Relaxed structures from a DFT study of one Sb atom on free-standing monolayer 1H-MoSe2 with O in place of one Se of the upper face

They can include metastable forms and reference structures, such as a clean host or a free molecule. Learned potentials proposed many of the starting structures, and made any amorphous part.

A slab (Mo27OSbSe53, net moment 1 μB), relaxed in r2SCAN+rVV10:
82
Lattice="14.8664 8.5831 0 -14.8664 8.5831 0 0 0 17" pbc="T T F"
Se -14.503 8.463 6.575
Se 1.844 14.175 6.827
Se 1.673 2.872 6.945
Se -3.286 5.973 6.925
Se -11.379 8.536 6.873
Se 8.027 8.468 6.93
Se 11.261 8.504 6.946
Se -1.663 3.068 7.004
Se -9.787 5.672 6.953
Se -6.533 5.713 7.003
Se 3.27 5.712 7.001
Se 6.525 5.661 6.997
Se 9.801 5.671 6.959
Se 0.001 5.812 6.99
Se 4.889 8.545 7.004
Se -8.178 8.563 6.97
Se 1.648 8.61 6.99
Se -4.933 8.662 7.006
Se -1.623 8.692 7.001
Se -9.905 11.417 6.976
Se -6.619 11.439 6.993
Se 3.372 11.401 6.978
Se 6.662 11.414 7.004
Se -3.29 11.495 7.002
Se 0.038 11.476 6.979
Se -1.62 14.313 6.965
Se -4.854 2.835 7.09
Sb 13.664 8.623 8.549
Mo -13.029 9.457 8.49
Mo 0.331 15.155 8.493
Mo 3.295 3.774 8.63
Mo 0.079 3.908 8.636
Mo -11.468 6.627 8.561
Mo -8.186 6.667 8.639
Mo -9.844 9.487 8.615
Mo -1.604 12.439 8.636
Mo 1.739 12.396 8.617
Mo 5.013 12.37 8.639
Mo -3.45 15.152 8.632
Mo -3.037 1.772 8.682
Mo -6.578 3.819 8.671
Mo -3.241 4.262 8.677
Mo 4.905 6.638 8.668
Mo 8.143 6.617 8.667
Mo 1.64 6.72 8.659
Mo -4.929 6.766 8.672
Mo -1.644 6.808 8.668
Mo 9.524 9.323 8.678
Mo 3.286 9.529 8.661
Mo 6.525 9.494 8.671
Mo -6.596 9.557 8.659
Mo -3.28 9.613 8.669
Mo 0.035 9.601 8.658
Mo -8.286 12.357 8.654
Mo -4.986 12.401 8.657
O -14.388 8.423 9.647
Se 1.639 2.737 10.227
Se -11.506 8.53 10.241
Se -1.529 14.407 10.221
Se -4.864 2.836 10.27
Se -1.629 3.057 10.318
Se 6.524 5.646 10.332
Se -9.855 5.712 10.272
Se -6.565 5.728 10.321
Se 3.258 5.674 10.309
Se 9.831 5.678 10.345
Se 0.011 5.785 10.319
Se 4.878 8.548 10.333
Se -8.228 8.565 10.309
Se 1.645 8.612 10.332
Se -4.943 8.671 10.331
Se -1.613 8.7 10.332
Se -9.933 11.385 10.291
Se -6.624 11.441 10.324
Se 3.348 11.444 10.304
Se 6.633 11.434 10.319
Se -3.269 11.524 10.311
Se 0.052 11.515 10.296
Se 1.784 14.294 10.288
Se -3.283 5.978 10.425
Se 8.023 8.463 10.417
Se 11.276 8.479 10.361
